Relaxed surfaces of Ti4CN (Imma)

Miller indices refer to the conventional cell with roughly a = 6.0 Å, b = 6.0 Å, c = 8.5 Å. A slab's termination, or an adsorbate's site, needn't be the most stable one. Unless it was free, the lattice is the bulk crystal's, which may come from another functional.

A (312) slab (12 C, 12 N and 48 Ti atoms, net moment 15.8 μB), relaxed in r2SCAN with the first 36 atoms held:
72
Lattice="6.0175 0 0 -0.0452 14.7726 0 0 0 25.9554" pbc="T T F"
N 1.478 0.014 10.823
Ti 1.478 3.734 10.765
Ti 4.465 3.787 10.829
C 4.464 7.4 10.823
Ti 4.463 11.013 10.817
Ti 1.433 11.066 10.881
Ti 3.023 6.133 11.654
Ti 5.914 6.143 11.671
C 2.949 9.864 11.69
N 5.958 9.864 11.69
Ti -0.016 13.584 11.709
Ti 2.876 13.594 11.725
Ti 4.466 8.661 12.499
Ti 1.478 1.168 12.551
Ti 4.466 1.221 12.614
N 4.466 4.941 12.557
Ti 1.436 8.714 12.562
C 1.434 12.327 12.557
N 2.973 0.018 13.424
C 5.982 0.018 13.424
Ti 3.018 3.739 13.443
Ti -0.007 11.06 13.388
Ti 2.884 11.071 13.404
Ti 5.909 3.749 13.459
Ti 1.436 13.589 14.233
C 4.467 2.482 14.29
Ti 1.436 6.148 14.348
Ti 4.466 6.095 14.285
N 1.436 9.868 14.29
Ti 4.423 13.641 14.296
Ti 3.026 1.215 15.122
Ti 5.917 1.225 15.138
C 2.952 4.946 15.157
N 5.961 4.946 15.157
Ti -0.012 8.666 15.176
Ti 2.879 8.676 15.193
Ti 1.459 1.126 7.516
Ti 4.505 1.168 7.585
C 2.926 14.654 8.15
Ti 0.066 3.726 8.237
N 5.957 14.673 8.188
Ti 2.915 3.708 8.285
C 1.475 2.462 9.096
Ti 1.475 6.065 9.127
Ti 1.423 13.667 9.147
Ti 4.454 13.668 9.144
Ti 4.456 6.106 9.188
N 4.477 9.816 9.291
Ti 0.007 1.201 9.943
Ti 2.961 1.196 9.933
C 5.976 4.928 9.944
Ti 3.067 8.714 9.949
N 2.974 4.932 9.952
Ti 5.862 8.715 9.983
Ti 4.469 3.766 15.911
Ti 1.44 11.065 15.999
Ti 4.422 11.168 16.029
N 4.47 0.092 16.07
Ti 1.437 3.837 16.084
C 1.439 7.413 16.066
Ti 3.008 13.563 16.784
Ti 5.832 13.565 16.779
Ti 0.035 6.116 16.869
Ti 2.841 6.12 16.902
N 2.936 9.903 16.851
C 5.934 9.914 16.856
N 1.427 5.022 17.585
Ti 1.44 8.755 17.656
Ti 4.428 8.841 17.745
C 4.431 12.5 17.838
Ti 2.981 11.19 18.428
Ti 5.85 11.171 18.485
